Relaxed structures: amorphous SiO2/HfO2 with an oxide layer of 50% Tb and 50% Tl

Each slab has the added oxide between SiO2 below and HfO2 above. Learned potentials melted, quenched and relaxed it. DFT then relaxed only its middle, for up to 12 steps.

A slab (Hf24O104Si24Tb4Tl4), relaxed in r2SCAN:
160
Lattice="10.5 0 0 0 10.5 0 0 0 29" pbc="T T F"
O 1.71 0.561 5.149
O 2.025 3.406 5.277
O 2.77 6.049 5.539
O 9.518 6.581 5.529
O 8.828 3.955 5.588
O 10.242 9.147 5.623
O 4.935 7.755 5.652
O 2.35 8.626 5.657
Si 1.447 2 5.87
O 10.325 1.927 5.993
Si 1.227 9.735 5.992
O 7.623 1.511 6.098
Si 3.375 7.465 6.108
O 7.717 8.217 6.204
Si 2.111 4.739 6.253
Si 9.323 7.994 6.311
Si 8.882 2.516 6.365
Si 9.522 5.212 6.372
Si 6.15 8.318 6.624
O 5.924 9.937 6.716
O 0.576 4.932 6.751
Si 6.875 0.625 7.264
O 2.175 1.933 7.328
O 3.033 4.495 7.548
O 1.116 10.161 7.582
O 8.635 5.38 7.739
O 3.365 7.484 7.733
O 9.944 7.774 7.817
O 8.842 2.826 7.963
O 5.944 7.46 8.004
O 8.086 10.448 8.109
O 5.98 1.523 8.256
Si 1.67 0.915 8.48
Si 8.258 4.146 8.714
Si 4.543 7.228 8.822
O 6.67 3.954 8.938
O 0.091 1.217 9.064
Si 3.439 4.475 9.068
Si 9.206 0.372 9.24
Si 10.422 8.084 9.33
Si 5.766 2.642 9.372
O 4.249 3.145 9.418
O 4.436 5.721 9.414
O 1.414 8.388 9.736
O 2.5 0.672 9.789
O 2.106 4.593 9.941
O 9.621 9.437 9.889
O 4.514 8.209 10.102
O 8.944 4.307 10.155
O 9.927 6.89 10.337
O 8.423 1.188 10.403
O 6.05 2.027 10.838
Tb 1.244 9.986 11.227
Si 1.87 4.509 11.533
O 0.509 3.649 11.731
Si 9.476 4.179 11.661
Si 4.438 8.691 11.669
O 5.37 10.053 11.72
Si 8.81 1.42 11.948
Tl 5.531 5.187 11.926
Si 10.492 6.794 11.86
Si 5.815 1.043 12.1
O 1.488 6.032 12.052
O 2.951 9.058 12.202
O 3.118 3.952 12.321
O 10.192 0.8 12.373
O 8.627 3 12.377
O 9.444 5.618 12.44
O 0.296 8.155 12.615
O 4.868 7.48 12.66
O 7.438 0.799 12.78
O 5.072 1.849 13.225
Tb 2.402 7.463 13.852
Tl 7.08 7.323 14.034
Tb 3.696 3.076 14.229
Si 7.478 0.58 14.537
O 2.482 1.301 14.57
O 3.367 5.447 14.749
O 6.168 10.183 14.732
Tl 10.422 2.099 14.764
O 8.912 10.457 14.855
O 3.377 9.184 15.069
O 7.336 2.057 15.15
O 0.748 7.466 15.346
Si 2.631 0.043 15.538
O 6.441 4.996 15.451
O 5.293 7.429 16.093
Tb 9.804 8.85 16.126
Hf 4.549 5.609 16.307
Hf 5.256 9.438 16.333
O 1.176 10.312 16.276
O 4.647 3.299 16.397
Hf 6.913 3.416 16.501
Tl 0.685 5.346 16.489
O 7.485 8.691 16.481
O 3.654 0.316 16.837
O 8.652 3.351 17.482
O 6.046 0.587 17.565
O 3.031 6.119 17.622
O 9.066 7.006 17.879
Hf 7 7.445 17.879
O 2.308 1.985 17.989
Hf 4.455 1.961 18.033
O 6.02 5.617 18.014
Hf 1.609 0.008 18.321
O 5.465 8.718 18.352
O 10.366 9.456 18.354
O 6.231 2.996 18.474
O 2.654 8.993 18.851
Hf 2.738 7.108 19.294
Hf 8.742 3.097 19.426
O 3.868 3.519 19.381
O 0.158 3.756 19.438
Hf 9.687 7.979 19.441
Hf 6.312 10.295 19.392
O 7.736 8.582 19.512
Hf 1.884 2.935 19.663
Hf 5.673 4.548 19.655
O 4.564 0.798 19.812
O 0.825 6.723 19.848
O 0.986 1.085 19.948
O 7.811 1.146 19.919
O 7.711 4.674 20.037
O 4.348 6.154 20.048
O 2.524 2.39 21.594
O 6.024 2.397 21.6
O 9.518 2.394 21.588
O 2.532 7.638 21.59
O 6.039 7.645 21.594
O 9.523 7.64 21.585
O 2.529 5.111 21.79
O 6.028 5.118 21.797
O 9.527 5.112 21.786
O 2.531 10.363 21.782
O 6.029 10.367 21.789
O 9.525 10.366 21.779
Hf 0.776 0.978 22.067
Hf 4.279 0.982 22.08
Hf 7.777 0.986 22.074
Hf 0.778 6.224 22.072
Hf 4.279 6.229 22.079
Hf 7.781 6.233 22.076
Hf 2.525 3.64 23.182
Hf 6.026 3.647 23.186
Hf 9.524 3.641 23.178
Hf 2.53 8.892 23.172
Hf 6.034 8.895 23.178
Hf 9.529 8.894 23.168
O 0.769 2.344 23.543
O 0.778 7.597 23.538
O 4.284 7.598 23.549
O 4.272 2.347 23.556
O 7.777 2.352 23.552
O 0.776 4.788 23.606
O 4.273 4.79 23.61
O 7.778 4.795 23.607
O 7.788 7.601 23.551
O 0.78 10.038 23.593
O 4.279 10.038 23.602
O 7.782 10.045 23.6

A slab (Hf24O104Si24Tb4Tl4), relaxed in r2SCAN:
160
Lattice="10.5 0 0 0 10.5 0 0 0 29" pbc="T T F"
O 8.546 9.016 5.075
O 9.991 1.163 5.272
O 8.214 6.169 5.305
O 1.482 3.083 5.7
O 9.409 3.753 5.718
Si 7.879 7.685 5.839
Si 9.007 10.452 5.827
O 6.736 4.058 5.901
O 7.59 0.715 6.043
O 2.165 5.665 5.984
O 6.249 7.796 5.994
Si 10.462 2.546 6.061
Si 8.198 4.75 6.148
O 4.088 3.887 6.321
O 3.49 7.952 6.287
Si 2.477 4.132 6.468
O 5.176 10.099 6.51
Si 4.969 8.501 6.732
Si 5.566 3.624 6.949
Si 2.273 7.023 6.882
O 0.841 7.789 6.931
Si 6.334 0.602 7.062
O 9.816 9.944 7.152
O 5.664 2.043 7.262
O 8.616 7.689 7.276
O 10.492 2.224 7.644
Si 10.016 8.405 7.653
O 8.33 4.993 7.764
O 2.137 4.033 8.053
O 5.89 4.426 8.348
O 4.992 8.235 8.321
O 6.987 0.029 8.427
O 2.608 6.528 8.407
Si 7.31 4.896 9.028
O 1.129 0.311 9.113
Si 0.153 1.6 9.084
Si 3.651 7.632 9.211
O 10.152 8.108 9.21
O 9.195 1.181 9.577
O 2.636 8.836 9.619
Si 2.02 3.794 9.669
Si 7.826 0.369 9.761
O 7.943 3.662 9.905
O 0.829 2.731 9.989
O 7.251 6.195 9.978
O 3.394 3.204 10.285
Si 1.68 9.915 10.332
O 8.245 9.492 10.468
O 1.631 5.037 10.63
O 4.253 7.061 10.593
Si 9.574 8.588 10.629
O 6.947 1.285 10.75
Si 7.151 2.853 11.06
O 5.778 3.649 11.104
O 0.383 9.355 11.2
O 2.45 0.285 11.441
Si 7.545 6.695 11.501
Si 4.316 3.208 11.623
O 9.02 7.403 11.566
O 4.66 9.473 11.677
O 9.865 4.705 11.805
Si 4.776 7.861 11.938
O 6.395 7.686 11.997
O 4.533 1.665 12.12
Si 0.941 4.957 12.118
Si 3.831 0.225 12.311
O 7.92 2.972 12.515
O 7.568 5.527 12.615
Si 8.698 4.394 12.845
O 4.015 4.148 12.863
O 1.327 6.318 12.896
O 1.382 3.811 13.201
O 4.053 7.369 13.273
Tl 1.667 8.898 13.692
O 3.628 10.482 13.878
Tb 2.986 5.55 14.065
Tl 6.484 9.826 14.346
O 9.132 4.272 14.381
Tl 3.892 1.994 15.133
Tb 0.499 3.143 15.167
Tl 9.746 6.795 15.31
O 9.25 1.702 15.372
Tb 7.471 2.996 15.37
O 1.805 4.887 15.895
O 1.454 1.341 15.997
O 8.073 8.786 16.007
Tb 9.948 10.274 16.018
O 1.1 8.623 16.081
O 6.635 4.807 16.215
O 6.406 1.362 16.313
O 0.365 3.29 17.606
O 0.595 6.684 17.828
O 3.111 6.717 17.793
O 8.505 6.669 17.834
O 3.085 10.294 17.844
O 2.998 3.194 17.872
O 8.003 3.175 17.869
Hf 1.714 4.976 17.901
Hf 1.754 8.445 17.89
Hf 7.446 8.483 17.879
O 0.574 10.258 17.93
O 8.569 10.368 17.892
Hf 1.704 1.512 17.977
Hf 7.078 5.193 18.029
Hf 7.063 1.263 18.151
O 5.992 7.085 18.306
O 6.035 9.862 18.468
O 5.438 4.748 19.115
O 5.443 1.716 19.223
Hf 9.59 3.253 19.324
Hf 4.319 6.615 19.331
Hf 9.81 6.687 19.425
Hf 4.302 10.352 19.369
Hf 4.171 3.243 19.462
Hf 9.806 10.255 19.511
O 0.313 1.598 19.554
O 0.325 4.895 19.56
O 0.458 8.458 19.598
O 3.007 5.018 19.844
O 3.436 8.476 19.795
O 8.374 8.507 19.79
O 3 1.464 19.886
O 8.299 1.467 19.912
O 8.298 4.987 19.856
O 4.234 3.236 21.53
O 9.484 3.237 21.537
O 4.236 6.735 21.528
O 9.487 6.733 21.536
O 4.235 10.232 21.528
O 9.487 10.234 21.537
O 1.706 3.239 21.725
O 6.959 3.24 21.728
O 1.708 6.738 21.727
O 6.96 6.74 21.73
O 1.707 10.239 21.728
O 6.96 10.241 21.728
Hf 2.822 1.49 22.013
Hf 8.074 1.49 22.02
Hf 2.823 4.989 22.013
Hf 8.074 4.99 22.022
Hf 2.824 8.489 22.013
Hf 8.075 8.49 22.021
Hf 0.239 3.238 23.119
Hf 5.487 3.239 23.114
Hf 0.239 6.738 23.119
Hf 5.487 6.739 23.115
Hf 0.239 10.238 23.12
Hf 5.486 10.238 23.113
O 1.385 1.49 23.541
O 4.192 1.487 23.483
O 6.633 1.489 23.541
O 9.443 1.49 23.493
O 1.387 4.988 23.54
O 4.194 4.99 23.485
O 6.634 4.989 23.542
O 9.444 4.99 23.495
O 1.386 8.49 23.54
O 4.194 8.487 23.486
O 6.633 8.491 23.541
O 9.445 8.486 23.494

A slab (Hf24O104Si24Tb4Tl4), relaxed in r2SCAN:
160
Lattice="10.5 0 0 0 10.5 0 0 0 29" pbc="T T F"
O 1.194 2.421 5.12
O 9.444 0.815 5.479
O 3.773 2.955 5.545
O 1.853 4.984 5.502
O 1.628 7.661 5.597
Si 2.246 3.444 5.837
O 3.962 6.274 5.824
O 5.391 8.342 5.754
O 7.312 9.922 5.778
O 5.031 0.62 5.894
Si 0.433 1.247 5.941
O 1.341 10.381 5.898
O 9.752 8.802 6.068
Si 2.404 6.354 6.192
O 6.418 5.698 6.325
Si 0.856 8.887 6.336
Si 8.786 10.09 6.331
Si 5.823 9.786 6.367
Si 4.861 2.137 6.452
O 6.269 3.005 6.464
Si 5.295 6.881 6.467
Si 6.443 4.4 7.317
O 0.125 1.775 7.445
O 2.088 3.343 7.436
O 2.34 6.485 7.822
O 1.108 8.76 7.933
O 8.699 10.322 7.946
O 4.353 1.982 8.003
O 5.719 9.681 7.996
O 5.27 7.155 8.069
O 5.158 4.375 8.312
O 7.704 4.504 8.348
Si 0.986 2.712 8.425
Si 1.553 7.498 8.835
Si 5.941 8.342 8.925
Si 4.456 3.167 9.131
O 0.121 3.906 9.072
O 7.55 8.195 9.115
Si 8.402 9.579 9.358
O 1.528 1.667 9.508
O 0.391 6.594 9.464
O 3.206 3.871 9.929
Si 7.829 4.628 9.953
O 2.502 8.015 10.008
Si 0.174 5.145 10.093
O 7.443 0.022 10.266
O 5.074 8.537 10.283
O 9.711 9.251 10.279
O 5.25 2.512 10.381
O 3.352 0.019 10.452
O 7.741 3.122 10.583
O 9.165 5.241 10.622
O 6.68 5.556 10.614
Si 2.106 0.956 10.83
Si 3.575 8.911 10.862
O 1.19 4.72 11.287
Si 2.552 3.816 11.423
Si 6.427 2.701 11.451
O 1.053 0.063 11.639
O 2.369 2.246 11.81
Si 10.17 9.766 11.773
Si 7.517 0.032 11.902
O 9.085 0.405 12.235
Si 6.391 5.518 12.229
O 6.699 1.381 12.323
O 4.976 6.264 12.428
O 3.281 8.77 12.42
O 6.177 3.888 12.529
O 7.094 9.208 12.647
O 3.259 4.378 12.743
O 10.24 8.661 12.937
Tl 9.455 3.56 13.007
O 7.506 5.996 13.26
Si 3.962 5.62 13.521
Tl 4.575 10.448 13.553
O 2.974 6.687 14.149
Tb 8.25 7.94 14.137
Tb 1.446 8.215 14.465
O 4.837 5.141 14.812
Tl 2.6 2.157 14.915
O 10.194 6.893 15.029
Tl 9.62 1.059 15.162
O 8.761 4.163 15.259
O 5.132 9.085 15.374
O 8.037 9.8 15.352
O 1.393 10.115 15.72
Tb 6.796 4.862 15.779
O 7.008 7.003 15.977
O 1.024 3.89 16.097
Tb 4.422 7.146 16.059
Hf 10.074 5.299 16.163
O 2.287 7.421 16.529
Hf 6.567 9.744 16.628
O 6.31 1.073 17.389
O 2.596 1.672 17.547
Hf 1.425 0.027 17.639
O 5.58 5.508 17.67
O 8.524 5.463 17.659
O 0.044 1.593 17.757
O 5.397 8.336 17.8
Hf 1.524 3.3 17.941
O 0.574 5.547 18.002
O 0.155 8.776 18.009
O 7.875 8.807 17.97
Hf 7.053 6.977 18.203
Hf 1.655 7.379 18.384
O 3.06 4.286 18.579
O 2.724 9.304 18.661
O 8.102 2.897 19.142
Hf 6.512 1.626 19.264
Hf 4.566 5.127 19.426
O 3.32 6.89 19.366
Hf 9.627 1.726 19.541
Hf 9.656 5.419 19.472
Hf 4.434 8.7 19.52
Hf 9.282 8.984 19.488
O 8.197 0.289 19.6
O 8.425 7.024 19.715
O 0.314 3.518 19.78
O 5.597 3.415 19.92
O 5.766 6.958 19.947
O 5.53 10.404 19.949
O 0.296 10.477 19.945
O 0.398 6.972 20.023
O 4.409 1.719 21.615
O 9.659 1.72 21.613
O 4.407 5.222 21.613
O 9.658 5.222 21.612
O 4.407 8.719 21.612
O 9.658 8.722 21.611
O 1.687 1.713 21.809
O 6.936 1.714 21.81
O 1.686 5.212 21.809
O 6.937 5.212 21.811
O 1.686 8.713 21.809
O 6.936 8.713 21.808
Hf 0.574 3.463 22.097
Hf 5.824 3.464 22.098
Hf 0.574 6.963 22.095
Hf 5.823 6.963 22.097
Hf 0.573 10.463 22.098
Hf 5.823 10.463 22.097
Hf 3.159 1.712 23.199
Hf 8.41 1.714 23.199
Hf 3.159 5.212 23.198
Hf 8.41 5.213 23.197
Hf 3.159 8.711 23.197
Hf 8.409 8.713 23.198
O 2.013 3.462 23.624
O 4.454 3.467 23.57
O 7.264 3.463 23.626
O 9.705 3.468 23.567
O 2.014 6.962 23.621
O 4.454 6.968 23.57
O 7.265 6.963 23.623
O 9.705 6.968 23.568
O 2.014 10.462 23.623
O 4.455 10.465 23.569
O 7.264 10.463 23.622
O 9.705 10.468 23.571

A slab (Hf24O104Si24Tb4Tl4), relaxed in r2SCAN:
160
Lattice="10.5 0 0 0 10.5 0 0 0 29" pbc="T T F"
O 4.05 3.231 5.116
O 6.595 4.036 5.188
O 1.349 4.02 5.368
O 7.47 6.649 5.379
O 6.12 1.372 5.525
O 5.039 7.69 5.534
O 3.249 5.728 5.598
Si 5.555 2.891 5.7
O 6.96 9.418 5.735
Si 2.902 4.169 5.848
O 9.084 4.483 5.787
Si 7.578 5.099 5.952
Si 6.583 7.89 6.015
O 8.576 0.774 6.207
Si 0.034 3.964 6.352
Si 3.808 7.034 6.362
Si 7.029 0.372 6.461
O 2.605 8.134 6.472
O 0.008 2.388 6.74
O 0.534 10.145 6.704
Si 9.966 0.881 7.017
O 5.448 2.96 7.307
O 2.979 3.756 7.439
Si 1.488 8.949 7.358
O 0.316 5.029 7.544
O 6.995 5.216 7.488
O 6.71 7.757 7.639
O 4.504 6.445 7.736
O 0.514 7.755 7.914
O 6.599 0.377 8.086
Si 6.077 6.374 8.206
Si 4.164 3.02 8.264
O 2.411 9.719 8.444
O 9.461 0.794 8.546
Si 0.559 6.25 8.555
O 3.743 1.508 8.672
Si 7.915 0.351 9.153
O 2.042 6.122 9.192
Si 2.966 0.341 9.47
O 4.406 3.851 9.614
Tl 9.815 3.33 9.741
O 6.289 6.213 9.787
O 9.979 6.249 9.79
O 7.996 9.475 9.904
O 7.598 1.603 10.132
O 1.769 1.15 10.257
O 3.788 10.028 10.583
Si 2.58 6.232 10.73
O 7.383 3.991 10.94
O 3.706 7.38 10.933
Si 6.831 2.466 11.239
O 2.845 4.737 11.249
Si 6.599 5.423 11.184
O 5.25 2.372 11.295
Si 4.206 3.747 11.316
Si 10.29 6.378 11.41
Si 0.929 0.941 11.616
O 1.336 6.763 11.623
O 0.356 9.938 11.636
Tb 7.407 8.56 11.728
Si 3.925 8.832 11.697
O 10.326 2.051 11.838
O 5.235 4.918 11.905
O 9.866 5.04 12.122
O 9.606 7.719 12.054
O 7.301 6.438 12.155
O 5.414 8.917 12.273
O 7.445 1.976 12.682
Si 10.1 9.089 12.783
O 3.634 3.133 12.855
O 2.926 9.025 12.941
O 1.913 1.069 12.977
O 8.686 9.699 13.306
Tb 9.739 3.429 13.454
Si 2.527 2.43 13.744
O 0.463 9.031 14.139
O 1.308 3.347 14.2
Si 7.022 1.984 14.258
Tl 4.864 5.326 14.336
O 6.742 3.581 14.584
Hf 2.288 10.005 14.565
O 5.836 1.08 14.83
Tl 5.78 8.515 14.927
O 3.141 1.609 15.046
O 8.512 1.802 14.993
O 9.582 4.427 15.449
Tb 9.44 10.266 15.52
O 3.582 9.239 15.746
Tl 1.308 5.154 16.067
Hf 7.933 3.868 16.238
O 1.081 10.189 16.278
O 7.878 9.178 16.445
Hf 4.66 1.781 16.483
O 7.097 5.525 16.759
O 6.623 2.306 17.04
O 4.093 3.321 17.604
Tb 2.595 9.258 17.73
O 4.067 0.489 17.858
O 3.436 7.306 18.057
O 9.028 0.388 18.18
O 8.578 3.717 18.29
O 9.008 7.3 18.282
Hf 7.822 9.045 18.372
Hf 7.449 5.88 18.645
Hf 7.485 1.808 18.759
O 6.401 7.655 18.87
O 6.538 10.486 19.051
O 0.816 9.077 19.317
O 0.634 2.123 19.402
O 5.732 5.244 19.378
O 0.597 5.497 19.368
Hf 4.341 3.75 19.566
Hf 4.506 7.088 19.596
Hf 10.284 0.352 19.765
Hf 4.712 0.489 19.801
O 5.871 2.332 19.767
Hf 10.102 3.809 19.753
Hf 10.298 7.293 19.778
O 3.815 9.122 20.078
O 8.882 9.083 20.229
O 3.416 2.006 20.253
O 8.781 2.006 20.308
O 3.392 5.467 20.25
O 8.707 5.551 20.263
O 4.705 0.299 21.874
O 9.953 0.3 21.867
O 4.702 3.796 21.875
O 9.951 3.797 21.869
O 4.7 7.294 21.868
O 9.949 7.295 21.863
O 2.175 0.299 22.068
O 7.422 0.295 22.065
O 2.172 3.797 22.069
O 7.421 3.794 22.067
O 2.168 7.297 22.058
O 7.42 7.296 22.057
Hf 8.536 5.546 22.346
Hf 3.286 9.046 22.35
Hf 8.536 9.045 22.344
Hf 3.289 2.048 22.359
Hf 8.537 2.046 22.352
Hf 3.286 5.548 22.352
Hf 0.697 7.296 23.45
Hf 0.699 0.295 23.455
Hf 5.95 0.293 23.459
Hf 0.697 3.796 23.458
Hf 5.949 3.795 23.46
Hf 5.949 7.293 23.452
O 4.651 2.049 23.838
O 9.9 2.048 23.829
O 4.65 5.549 23.83
O 9.899 5.551 23.825
O 4.652 9.044 23.825
O 9.901 9.047 23.82
O 1.843 2.047 23.882
O 7.094 2.043 23.878
O 1.841 5.549 23.876
O 7.094 5.547 23.874
O 1.843 9.043 23.875
O 7.095 9.042 23.875

A slab (Hf24O104Si24Tb4Tl4), relaxed in r2SCAN:
160
Lattice="10.5 0 0 0 10.5 0 0 0 29" pbc="T T F"
O 5.556 5.339 5.24
O 2.915 6.08 5.267
O 3.831 10.454 5.28
O 4.749 7.971 5.361
O 6.627 9.704 5.384
O 1.243 9.675 5.515
Si 4.431 6.442 5.746
O 7.293 3.114 5.793
O 9.223 9.119 5.782
Si 5.069 9.499 5.82
O 1.045 4.351 5.901
O 0.517 7.113 5.899
Si 2.395 0.167 6.078
O 1.891 1.73 6.133
O 9.864 2.401 6.204
Si 6.113 4.17 6.239
Si 1.555 5.878 6.157
Si 0.204 8.68 6.291
Si 7.862 9.688 6.46
Si 0.844 2.901 6.637
O 4.822 3.277 6.711
Si 8.362 2.306 6.77
O 8.015 0.734 6.949
O 4.457 6.346 7.36
O 5.171 9.845 7.419
O 6.718 4.893 7.578
O 2.683 10.059 7.565
O 1.917 5.953 7.738
O 7.599 8.615 7.675
O 0.293 8.938 7.898
O 8.348 3.036 8.241
Si 4.509 2.993 8.291
O 0.941 3.118 8.251
Si 3.371 5.82 8.423
Si 4.021 10.445 8.4
O 3.85 1.557 8.49
Si 7.117 3.914 8.821
O 3.652 4.265 8.84
O 5.884 2.917 9.121
O 6.034 7.41 9.245
Si 7.484 8.157 9.222
O 9.007 7.568 9.299
Si 10.14 8.742 9.359
O 9.422 10.19 9.528
O 9.901 4.77 9.588
Si 0.362 3.458 9.724
O 3.554 6.829 9.721
O 4.187 9.496 9.708
Si 4.712 7.953 10.026
O 10.268 2.042 10.203
O 7.403 4.721 10.173
O 7.323 9.014 10.614
Si 9.427 0.781 10.714
O 0.598 8.506 10.651
Si 8.854 5.116 10.796
O 7.922 1.266 11.019
O 1.259 3.914 11.053
O 8.784 6.49 11.546
O 5.125 8.031 11.612
O 10.178 0.063 11.991
O 9.25 4.038 11.982
Si 6.515 8.859 12.032
Si 0.66 9.245 12.149
Si 6.968 1.31 12.341
O 5.912 2.494 12.413
O 6.106 10.397 12.423
Tl 3.135 1.24 12.514
Si 0.341 3.944 12.457
O 2.191 9.495 12.532
Tl 2.824 6.955 12.753
O 0.451 2.523 13.17
O 7.255 8.192 13.279
Tl 6.475 4.392 13.42
O 0.079 8.325 13.385
O 0.6 5.204 13.451
O 8.023 1.338 13.58
Tb 8.998 6.867 13.62
Hf 9.651 1.845 14.572
O 0.461 0.254 15.184
O 9.129 3.719 15.262
Tl 6.428 10.125 15.367
O 1.213 2.701 15.7
O 9.811 6.866 15.737
Tb 0.931 8.435 15.684
Tb 0.803 4.897 15.759
O 2.361 6.676 15.914
O 2.928 0.602 16.236
Si 1.439 1.184 16.162
O 8.466 1.348 16.213
O 5.861 3.383 16.288
Hf 7.762 3.3 16.748
O 7.735 8.546 17.488
O 2.382 8.782 17.503
O 0.601 1.022 17.569
Hf 3.5 6.908 17.611
O 5.259 1.331 17.704
Hf 4.326 3.391 17.699
O 7.724 5.154 17.687
O 10.385 5.279 17.706
O 4.962 5.427 17.725
O 4.883 8.599 17.713
O 10.347 8.582 17.675
O 2.548 4.64 17.797
Hf 9.03 6.883 17.879
Tb 9.05 10.46 17.865
Hf 3.749 10.378 18.044
O 7.916 2.424 18.547
O 2.99 2.074 18.559
Hf 6.419 8.612 19.15
Hf 1.114 5.157 19.213
Hf 6.339 5.413 19.231
O 2.349 6.881 19.231
Hf 1.172 8.646 19.249
Hf 6.403 1.458 19.343
Hf 1.282 1.528 19.384
O 7.541 10.323 19.406
O 5.336 3.454 19.519
O 7.651 6.957 19.454
O 2.419 10.261 19.556
O 0.346 3.33 19.738
O 10.334 6.886 19.693
O 5.13 6.941 19.774
O 5.057 10.298 19.764
O 10.386 10.373 19.769
O 1.069 1.617 21.408
O 6.319 1.618 21.406
O 1.07 5.118 21.41
O 6.32 5.119 21.408
O 1.073 8.612 21.413
O 6.32 8.615 21.409
O 3.792 1.626 21.602
O 9.041 1.617 21.6
O 3.791 5.128 21.604
O 9.043 5.121 21.604
O 3.792 8.623 21.604
O 9.044 8.617 21.604
Hf 4.907 3.376 21.89
Hf 10.157 3.369 21.891
Hf 4.91 6.875 21.892
Hf 10.161 6.869 21.896
Hf 4.907 10.373 21.89
Hf 10.158 10.368 21.891
Hf 2.322 1.624 22.992
Hf 7.569 1.617 22.991
Hf 2.321 5.124 22.996
Hf 7.572 5.118 22.993
Hf 2.324 8.622 22.997
Hf 7.573 8.617 22.993
O 1.026 3.374 23.366
O 3.468 3.375 23.416
O 6.276 3.372 23.364
O 8.717 3.366 23.414
O 1.03 6.869 23.371
O 3.473 6.876 23.423
O 6.28 6.869 23.366
O 8.722 6.869 23.421
O 1.026 10.374 23.366
O 3.468 10.375 23.415
O 6.274 10.372 23.365
O 8.717 10.367 23.415

A slab (Hf24O104Si24Tb4Tl4), relaxed in r2SCAN:
160
Lattice="10.5 0 0 0 10.5 0 0 0 29" pbc="T T F"
O 7.792 6.409 5.126
O 9.318 0.576 5.239
O 5.131 6.697 5.234
O 4.4 3.028 5.316
O 6.5 4.325 5.279
O 0.735 9.336 5.263
O 9.634 3.344 5.41
O 1.735 3.892 5.501
O 2.828 7.731 5.523
O 7.236 1.981 5.565
O 10.344 5.91 5.617
Si 6.416 5.857 5.701
Si 8.843 1.992 5.9
Si 5.953 2.95 5.881
O 9.013 8.357 5.879
Si 0.259 4.372 6.02
Si 9.833 9.723 5.976
Si 9.035 6.769 6.081
Si 2.049 9.017 6.121
Si 3.193 3.701 6.229
O 2.794 10.474 6.228
Si 3.943 6.858 6.336
O 3.531 5.275 6.71
O 6.294 5.914 7.33
O 3.059 2.506 7.351
O 9.304 1.963 7.469
O 5.747 2.725 7.47
Si 2.815 0.906 7.581
O 0.318 4.396 7.648
O 4.352 7.884 7.573
O 1.593 8.544 7.604
O 9.842 10.011 7.576
O 8.743 6.346 7.654
Si 10.226 0.905 8.303
O 1.346 0.961 8.272
Si 7.461 5.685 8.432
Si 3.193 8.819 8.433
O 3.918 0.04 8.466
O 7.516 4.09 8.749
Tl 6.878 9.345 8.665
Si 6.31 3.046 9.002
Si 0.514 4.354 9.292
O 6.674 1.631 9.706
O 6.736 6.407 9.705
O 9.863 1.103 9.841
O 1.371 3.028 9.818
O 2.991 8.545 9.943
O 1.045 5.72 10.001
O 9.688 3.8 10.133
O 5.483 3.999 10.082
Si 0 2.419 10.612
Si 6.084 5.358 10.845
O 4.67 0.956 11.24
Si 6.283 0.989 11.22
O 6.777 9.857 11.17
Tb 3.297 9.934 11.603
O 7.415 5.172 11.722
O 4.788 5.856 11.689
Si 0.989 6.04 11.652
O 9.925 6.65 11.877
O 2.342 7.007 12.024
O 0.191 1.992 12.1
O 4.848 8.348 12.172
Tl 3.447 3.309 12.306
O 6.918 1.824 12.405
O 1.135 4.725 12.528
Si 8.442 6.176 12.544
Si 3.936 6.951 12.593
O 7.517 7.605 12.643
Si 6.467 8.903 12.555
O 2.324 0.001 13.411
O 6.357 9.923 13.739
Tb 10.455 3.331 13.778
O 8.819 5.209 13.772
Tl 10.382 8.899 14.093
O 3.956 6.925 14.164
O 4.269 1.541 14.376
Hf 6.276 1.689 14.404
Si 2.779 0.95 14.657
O 1.783 2.274 14.844
O 6.417 3.657 14.831
O 8.744 2.364 15.074
O 1.191 7.297 15.508
Hf 8.089 4.287 15.661
O 10.328 4.312 15.819
Tb 3.152 8.131 15.936
O 2.751 10.425 15.954
O 6.734 0.925 16.102
O 8.668 9.281 16.101
O 8.716 6.41 16.171
Hf 8.62 0.787 16.601
Hf 1.341 3.112 16.822
O 2.139 4.927 16.834
Hf 0.431 6.06 16.794
O 0.291 1.122 16.857
Si 8.566 7.872 16.928
Tl 4.781 5.159 17.175
O 7.625 3.815 17.532
O 4.323 7.609 17.69
O 10.018 7.822 17.686
Hf 1.771 0.188 17.867
O 2.023 8.703 17.923
O 2.72 2.103 17.961
O 7.377 7.81 17.989
O 0.129 3.536 18.301
O 8.248 0.937 18.478
O 0.798 6.099 18.977
O 3.536 0.066 19.284
O 0.432 10.224 19.327
Hf 3.871 8.542 19.352
Hf 7.352 3.823 19.459
O 6.202 5.43 19.467
Hf 0.439 8.124 19.465
Hf 3.677 2.036 19.839
O 8.751 5.384 19.828
Hf 7.296 7.023 19.814
Hf 0.127 4.47 19.942
O 5.509 2.808 20.118
Tb 9.154 0.546 20.28
O 5.635 8.2 20.303
O 9.058 8.351 20.328
O 9.068 2.902 20.392
O 2.073 3.12 20.381
O 2.22 8.119 20.395
O 0.318 1.571 21.995
O 3.815 1.573 21.995
O 7.316 1.573 21.997
O 0.318 6.823 21.987
O 3.818 6.824 21.987
O 7.319 6.824 21.988
O 0.318 4.098 22.185
O 3.815 4.098 22.182
O 7.316 4.1 22.184
O 0.317 9.35 22.184
O 3.823 9.351 22.184
O 7.321 9.353 22.181
Hf 2.066 2.981 22.477
Hf 5.565 2.984 22.474
Hf 9.066 2.983 22.476
Hf 2.07 8.235 22.467
Hf 5.571 8.235 22.468
Hf 9.068 8.235 22.47
Hf 0.318 0.318 23.578
Hf 3.82 0.319 23.578
Hf 7.319 0.319 23.578
Hf 0.319 5.571 23.572
Hf 3.817 5.571 23.57
Hf 7.318 5.572 23.572
O 2.066 6.864 23.94
O 5.568 6.867 23.942
O 9.07 6.865 23.944
O 2.065 1.612 23.953
O 5.563 1.616 23.951
O 9.07 1.614 23.951
O 2.068 4.422 24.002
O 5.565 4.426 23.996
O 9.067 4.424 23.999
O 2.071 9.669 23.997
O 5.573 9.672 24
O 9.066 9.67 24.003
